Relaxed surfaces of NbMoInSnMn4 (P4/mmm)

Miller indices refer to the conventional cell with roughly a = 4.5 Å, c = 6.4 Å. A slab's termination, or an adsorbate's site, needn't be the most stable one. Unless it was free, the lattice is the bulk crystal's, which may come from another functional.

A (100) slab (3 In, 12 Mn, 3 Mo, 3 Nb and 3 Sn atoms, net moment 34.9 μB), relaxed in r2SCAN with the first 8 atoms held:
24
Lattice="4.5108 0 0 0 6.4502 0 0 0 26.057" pbc="T T F"
Nb 0 0 11.901
Mn 2.255 1.643 11.901
In 0 3.225 11.901
Mn 2.255 4.807 11.901
Sn 2.255 0 14.156
Mn 0 1.643 14.156
Mo 2.255 3.225 14.156
Mn 0 4.807 14.156
In 0 3.225 7.259
Mn 2.255 1.541 7.416
Mn 2.255 4.909 7.416
Nb 0 0 7.455
Mn 0 1.647 9.588
Mo 2.255 3.225 9.629
Mn 0 4.803 9.588
Sn 2.255 0 9.721
Mn 2.255 1.609 16.421
In 0 3.225 16.383
Mn 2.255 4.841 16.421
Nb 0 0 16.452
Mo 2.255 3.225 18.435
Sn 2.255 0 18.783
Mn 0 1.766 18.825
Mn 0 4.684 18.825

A (001) slab (2 In, 8 Mn, 2 Mo, 2 Nb and 2 Sn atoms, net moment 23.6 μB), relaxed in r2SCAN with the first 8 atoms held:
16
Lattice="4.5108 0 0 0 4.5108 0 0 0 26.0375" pbc="T T F"
In 0 0 10.615
Mo 2.255 2.255 10.615
Mn 2.255 0 12.197
Mn 0 2.255 12.197
Nb 0 0 13.84
Sn 2.255 2.255 13.84
Mn 2.255 0 15.483
Mn 0 2.255 15.483
Sn 2.255 2.255 7.36
Nb 0 0 7.496
Mn 2.255 0 9.002
Mn 0 2.255 9.002
In 0 0 17.079
Mo 2.255 2.255 17.067
Mn 2.255 0 18.66
Mn 0 2.255 18.66

A (112) slab (5 In, 20 Mn, 5 Mo, 5 Nb and 5 Sn atoms, net moment 59.6 μB), relaxed in r2SCAN:
40
Lattice="6.3793 0 0 0 9.0719 0 0 0 23.894" pbc="T T F"
In 3.19 0.09 7.254
Mn 1.466 2.312 7.327
Mn 4.913 2.312 7.327
Sn 3.19 4.623 7.341
Mn 1.499 6.931 7.371
Mn 4.88 6.931 7.371
Nb 0 4.626 7.511
Mo 0 0.081 7.633
Mn 1.633 0.065 9.638
Mn 4.746 0.065 9.638
Nb 3.19 2.361 9.644
Mn 1.582 4.647 9.682
Mn 4.797 4.647 9.682
In 0 6.902 9.75
Mo 3.19 6.888 9.671
Sn 0 2.349 9.762
Nb 0 0.1 11.947
Sn 3.19 0.1 11.947
Mo 0 4.636 11.947
In 3.19 4.636 11.947
Mn 1.652 6.884 11.921
Mn 4.728 6.884 11.921
Mn 1.652 2.388 11.973
Mn 4.728 2.388 11.973
In 0 2.371 14.144
Sn 0 6.924 14.132
Mo 3.19 2.385 14.223
Mn 1.582 4.625 14.212
Mn 4.797 4.625 14.212
Mn 1.633 0.136 14.256
Mn 4.746 0.136 14.256
Nb 3.19 6.912 14.25
Mo 0 0.119 16.261
Nb 0 4.647 16.383
Mn 1.499 2.341 16.523
Mn 4.88 2.341 16.523
In 3.19 0.11 16.64
Sn 3.19 4.649 16.553
Mn 1.466 6.961 16.567
Mn 4.913 6.961 16.567

A (110) slab (4 In, 16 Mn, 4 Mo, 4 Nb and 4 Sn atoms, net moment 46.6 μB), relaxed in r2SCAN with the first 16 atoms held:
32
Lattice="6.3793 0 0 0 6.4502 0 0 0 25.9437" pbc="T T F"
Sn 0 0 10.58
Nb 3.19 0 10.58
Mo 0 3.225 10.58
In 3.19 3.225 10.58
Mn 1.595 1.643 12.174
Mn 4.784 1.643 12.174
Mn 1.595 4.807 12.174
Mn 4.784 4.807 12.174
Nb 0 0 13.769
Sn 3.19 0 13.769
In 0 3.225 13.769
Mo 3.19 3.225 13.769
Mn 1.595 1.643 15.364
Mn 4.784 1.643 15.364
Mn 1.595 4.807 15.364
Mn 4.784 4.807 15.364
In 0 3.225 7.179
Sn 3.19 0 7.333
Nb 0 0 7.439
Mo 3.19 3.225 7.541
Mn 1.554 1.65 8.924
Mn 4.825 1.65 8.924
Mn 1.554 4.8 8.924
Mn 4.825 4.8 8.924
Sn 0 0 16.95
Nb 3.19 0 16.965
Mo 0 3.225 16.967
In 3.19 3.225 17.006
Mn 1.559 1.626 18.568
Mn 4.821 1.626 18.568
Mn 1.559 4.824 18.568
Mn 4.821 4.824 18.568

A (113) slab (12 In, 48 Mn, 12 Mo, 12 Nb and 12 Sn atoms, net moment 142.6 μB), relaxed in r2SCAN with the first 36 atoms held:
96
Lattice="6.3793 0 0 0 23.0797 0 0 0 25.477" pbc="T T F"
Sn 0 6.25 10.956
Nb 3.19 6.25 10.956
Nb 0 17.79 10.956
Sn 3.19 17.79 10.956
Mn 1.595 8.491 11.427
Mn 4.784 8.491 11.427
Mn 1.595 20.031 11.427
Mn 4.784 20.031 11.427
In 0 10.698 11.847
Mo 3.19 10.698 11.847
Mo 0 22.238 11.847
In 3.19 22.238 11.847
Mn 1.595 1.365 12.268
Mn 4.784 1.365 12.268
Mn 1.595 12.904 12.268
Mn 4.784 12.904 12.268
Nb 0 3.605 12.739
Sn 3.19 3.605 12.739
Sn 0 15.145 12.739
Nb 3.19 15.145 12.739
Mn 1.595 5.846 13.209
Mn 4.784 5.846 13.209
Mn 1.595 17.386 13.209
Mn 4.784 17.386 13.209
Mo 0 8.053 13.63
In 3.19 8.053 13.63
In 0 19.593 13.63
Mo 3.19 19.593 13.63
Mn 1.595 10.26 14.05
Mn 4.784 10.26 14.05
Mn 1.595 21.799 14.05
Mn 4.784 21.799 14.05
Sn 0 0.96 14.521
Nb 3.19 0.96 14.521
Nb 0 12.5 14.521
Sn 3.19 12.5 14.521
Sn 3.19 23.041 7.458
Nb 0 23.015 7.563
Mn 1.461 2.181 7.79
Mn 4.918 2.181 7.79
Mn 1.597 13.819 7.912
Mn 4.782 13.819 7.912
In 3.19 4.41 8.125
In 0 16.082 8.143
Mo 0 4.4 8.495
Mo 3.19 15.946 8.514
Mn 1.514 6.631 8.588
Mn 4.865 6.631 8.588
Mn 1.741 18.224 8.621
Mn 4.639 18.224 8.621
Sn 3.19 8.946 9.126
Sn 0 20.404 9.118
Nb 3.19 20.512 9.192
Nb 0 8.869 9.285
Mn 1.445 11.184 9.503
Mn 4.934 11.184 9.503
Mn 1.54 22.694 9.669
Mn 4.84 22.694 9.669
In 0 1.833 10.131
Mo 3.19 1.815 10.076
In 3.19 13.272 10.1
Mo 0 13.38 10.089
Mn 1.639 4.017 10.46
Mn 4.74 4.017 10.46
Mn 1.58 15.559 10.483
Mn 4.799 15.559 10.483
Mn 1.609 3.192 14.994
Mn 4.77 3.192 14.994
Mn 1.551 14.734 15.017
Mn 4.829 14.734 15.017
In 3.19 16.918 15.346
Mo 3.19 5.371 15.388
In 0 5.478 15.377
Mo 0 16.936 15.401
Mn 1.65 19.137 15.808
Mn 4.729 19.137 15.808
Mn 1.744 7.566 15.974
Mn 4.635 7.566 15.974
Nb 3.19 9.882 16.192
Nb 0 21.318 16.285
Sn 0 9.804 16.351
Sn 3.19 21.427 16.359
Mn 1.449 0.526 16.856
Mn 4.93 0.526 16.856
Mn 1.676 12.119 16.889
Mn 4.704 12.119 16.889
Mo 0 2.805 16.963
Mo 3.19 14.35 16.982
In 3.19 2.668 17.334
In 0 14.34 17.352
Mn 1.593 4.931 17.565
Mn 4.787 4.931 17.565
Mn 1.729 16.569 17.687
Mn 4.65 16.569 17.687
Nb 3.19 18.815 17.914
Sn 0 18.789 18.019
